Relaxed structures: I4/mmm Bi2O2Se(103) on C2 BaTi2O5(001)

2 cells of Bi2O2Se(103) on 2 of BaTi2O5(001), with [010] along [010]; the film is strained by +0.8% and +0.0% in the plane and −0.2% along its normal. The learned potential PET-MAD placed the film on the substrate, for up to three pairs of terminations. DFT then relaxed up to 6 Å on each side of the interface, with the rest of the substrate held and the rest of the film rigid, and the same atoms of each slab alone.

The interface (12 Ba, 32 Bi, 92 O, 16 Se and 24 Ti atoms), relaxed in r2SCAN+rVV10:
176
Lattice="7.8344 0 0 -1.9586 8.4463 0 0 0 53.76" pbc="T T F"
Ba 1.951 4.48 6.78
O 0.088 6.235 7.266
O 3.857 6.224 7.269
O -1.925 8.392 7.508
O 1.992 8.394 7.512
O 1.989 1.645 7.776
Ti 3.971 7.948 7.796
Ti 0.039 7.973 7.778
O 5.912 1.587 7.98
Ti 0.007 1.766 8.336
Ti 3.97 1.77 8.33
O 3.903 3.66 8.436
O 0.098 3.667 8.463
Ti -0.162 5.44 9.152
O 2.045 5.432 9.215
Ti 3.868 5.431 9.174
O 5.916 5.418 9.288
O -0.003 7.473 9.461
O 3.978 7.458 9.482
O 0.058 1.427 10.006
O 3.902 1.431 10.002
Ba 1.96 3.046 10.973
Ba 5.88 3.003 10.976
O 3.959 5.238 11.133
O 0.048 5.251 11.124
Ba 1.958 7.477 11.276
Ba 5.886 7.493 11.325
O 1.981 0.64 12.232
O 5.898 0.64 12.232
O 0.031 3.068 12.802
O 3.948 3.068 12.802
Ti -0.088 5.041 13.038
Ti 3.829 5.041 13.038
O 2.018 5.101 13.042
O 5.935 5.101 13.042
O 0.051 6.842 13.76
O 3.968 6.842 13.76
Ti 1.99 0.266 13.92
Ti 5.907 0.266 13.92
O 0.035 0.484 14.214
O 3.952 0.484 14.214
Ti 0.046 2.552 14.528
Ti 3.964 2.552 14.528
O 1.997 2.14 14.768
O 5.914 2.14 14.768
O 0.028 4.328 15.04
O 3.945 4.328 15.04
Ba 1.969 6.32 15.694
Ba 5.886 6.32 15.694
O 0.028 8.312 16.349
O 3.945 8.312 16.349
O 0.038 2.054 16.621
O 3.955 2.054 16.621
Ti 2.005 1.642 16.86
Ti 5.922 1.642 16.86
O 1.993 3.71 17.175
O 5.91 3.71 17.175
Ti 0.032 3.928 17.469
Ti 3.949 3.928 17.469
O 0.051 5.798 17.629
O 3.968 5.798 17.629
O 2.018 7.539 18.347
O 5.935 7.539 18.347
Ti -0.088 7.599 18.351
Ti 3.829 7.599 18.351
O 1.989 1.126 18.587
O 5.906 1.126 18.587
O 0.02 3.552 19.151
O 3.941 3.558 19.153
Ba 1.961 5.147 20.073
Ba 5.875 5.173 20.136
O 0.049 7.357 20.239
O 3.972 7.37 20.251
Ba 0.006 1.163 20.429
Ba 3.909 1.194 20.411
O 5.899 2.821 21.39
O 1.97 2.863 21.473
O 0.094 5.17 22.022
O 3.882 5.191 22.01
O 5.984 7.204 22.148
O 1.987 7.267 22.081
Ti -0.02 7.151 22.196
Ti 3.747 7.184 22.21
O 5.969 0.591 22.813
O 1.961 0.612 22.859
Ti 5.878 2.436 23.043
Ti 2.008 2.422 23.111
O 3.952 2.663 23.552
O 0.032 2.592 23.651
O 5.916 4.321 23.848
Ti -0.031 4.748 23.784
Ti 4.042 4.756 23.762
O 0.019 6.527 24.113
O 3.943 6.55 24.095
O 1.991 4.339 24.24
Ba 5.882 8.238 24.533
O 4.1 4.614 25.942
O -0.122 4.62 25.975
Bi 2.015 5.421 26.237
Bi 3.942 2.217 26.671
Bi 0.033 2.516 26.763
Se 2.062 0.072 27.019
Se 5.838 0.063 27.036
Bi 5.806 5.449 27.058
O 1.972 3.499 27.369
O 5.925 3.384 27.575
O 3.926 2.133 28.885
O 0.066 2.19 28.947
Bi 1.948 8.187 29.379
Bi -1.895 8.305 29.435
Se 4.015 5.673 29.467
Se 0.017 5.729 29.556
Bi 2.025 3.029 29.756
Bi 5.879 2.945 29.863
O 1.995 0.812 30.34
O 5.922 0.78 30.337
O 1.998 7.871 31.706
O 5.915 7.871 31.706
Bi 1.998 5.619 32.235
Bi 5.915 5.619 32.235
Se 0.039 2.974 32.402
Se 3.956 2.974 32.402
Bi 1.998 0.329 32.57
Bi 5.915 0.329 32.57
O 0.039 6.523 33.099
O 3.956 6.523 33.099
O 1.997 5.19 34.511
O 5.915 5.19 34.511
Bi 1.998 2.938 35.04
Bi 5.915 2.938 35.04
Se 0.039 0.293 35.208
Se 3.956 0.293 35.208
Bi 0.039 6.095 35.375
Bi 3.956 6.095 35.375
O 0.039 3.842 35.904
O 3.956 3.842 35.904
O 1.997 2.509 37.316
O 5.915 2.509 37.316
Bi 1.998 0.257 37.845
Bi 5.915 0.257 37.845
Se 1.997 6.058 38.013
Se 5.915 6.058 38.013
Bi 0.039 3.414 38.18
Bi 3.956 3.414 38.18
O 0.039 1.161 38.709
O 3.956 1.161 38.709
O 0.039 8.274 40.121
O 3.956 8.274 40.121
Bi 0.039 6.022 40.65
Bi 3.956 6.022 40.65
Se 1.997 3.377 40.818
Se 5.915 3.377 40.818
Bi 0.039 0.733 40.985
Bi 3.956 0.733 40.985
O 1.998 6.927 41.514
O 5.915 6.927 41.514
O 0.052 5.543 42.883
O 3.969 5.543 42.883
Bi 0.089 3.364 43.351
Bi 4.006 3.364 43.351
Se 1.898 0.711 43.666
Se 5.815 0.711 43.666
Bi 2.032 6.479 43.898
Bi 5.949 6.479 43.898
O 2.03 4.198 44.294
O 5.947 4.198 44.294
O 0.104 2.97 45.685
O 4.021 2.97 45.685
Bi 0.327 0.799 46.178
Bi 4.244 0.799 46.178
Se 0.05 6.366 46.213
Se 3.967 6.366 46.213
Bi 2.082 3.871 46.487
Bi 5.999 3.871 46.487
O 2.089 1.67 47.026
O 6.006 1.67 47.026

The strained slab of I4/mmm Bi2O2Se(103) alone (32 Bi, 32 O and 16 Se atoms), relaxed in r2SCAN+rVV10:
80
Lattice="7.8344 0 0 -1.9586 8.4463 0 0 0 34.56" pbc="T T F"
O 0.134 4.657 6.829
O 4.051 4.657 6.83
Bi 0.133 2.431 7.395
Bi 4.05 2.431 7.395
Se 2.005 0.014 7.664
Se 5.922 0.013 7.664
Bi 2.305 5.51 7.683
Bi 6.223 5.511 7.683
O 2.062 3.363 8.207
O 5.979 3.364 8.206
O 0.074 2.132 9.585
O 3.991 2.131 9.585
Bi -1.878 8.289 10.004
Bi 2.04 8.289 10.004
Se -0.08 5.63 10.189
Se 3.838 5.63 10.189
Bi 2.054 2.948 10.517
Bi 5.971 2.948 10.517
O 2.008 0.777 11.002
O 5.925 0.777 11.002
O 1.999 7.849 12.378
O 5.916 7.849 12.378
Bi 1.999 5.597 12.907
Bi 5.916 5.597 12.907
Se 0.04 2.952 13.075
Se 3.957 2.952 13.075
Bi 1.999 0.307 13.242
Bi 5.916 0.307 13.242
O 0.04 6.501 13.771
O 3.958 6.501 13.771
O 1.999 5.168 15.183
O 5.916 5.168 15.183
Bi 1.999 2.916 15.712
Bi 5.916 2.916 15.712
Se 0.04 0.271 15.88
Se 3.957 0.271 15.88
Bi 0.04 6.073 16.047
Bi 3.958 6.073 16.047
O 0.04 3.82 16.576
O 3.958 3.82 16.576
O 1.999 2.487 17.988
O 5.916 2.487 17.988
Bi 1.999 0.235 18.517
Bi 5.916 0.235 18.517
Se 1.999 6.036 18.685
Se 5.916 6.036 18.685
Bi 0.04 3.392 18.852
Bi 3.958 3.392 18.852
O 0.04 1.139 19.381
O 3.958 1.139 19.381
O 0.04 8.252 20.793
O 3.957 8.252 20.793
Bi 0.04 6 21.322
Bi 3.958 6 21.322
Se 1.999 3.355 21.49
Se 5.916 3.355 21.49
Bi 0.04 0.711 21.657
Bi 3.958 0.711 21.657
O 1.999 6.905 22.186
O 5.916 6.905 22.186
O 0.054 5.522 23.555
O 3.971 5.522 23.555
Bi 0.09 3.342 24.023
Bi 4.007 3.342 24.023
Se 1.899 0.69 24.337
Se 5.816 0.69 24.337
Bi 2.033 6.457 24.57
Bi 5.951 6.457 24.57
O 2.032 4.176 24.966
O 5.949 4.176 24.966
O 0.105 2.948 26.357
O 4.022 2.948 26.357
Bi 0.328 0.777 26.85
Bi 4.245 0.777 26.85
Se 0.051 6.345 26.885
Se 3.969 6.345 26.885
Bi 2.083 3.849 27.159
Bi 6.001 3.849 27.159
O 2.09 1.648 27.698
O 6.008 1.648 27.698
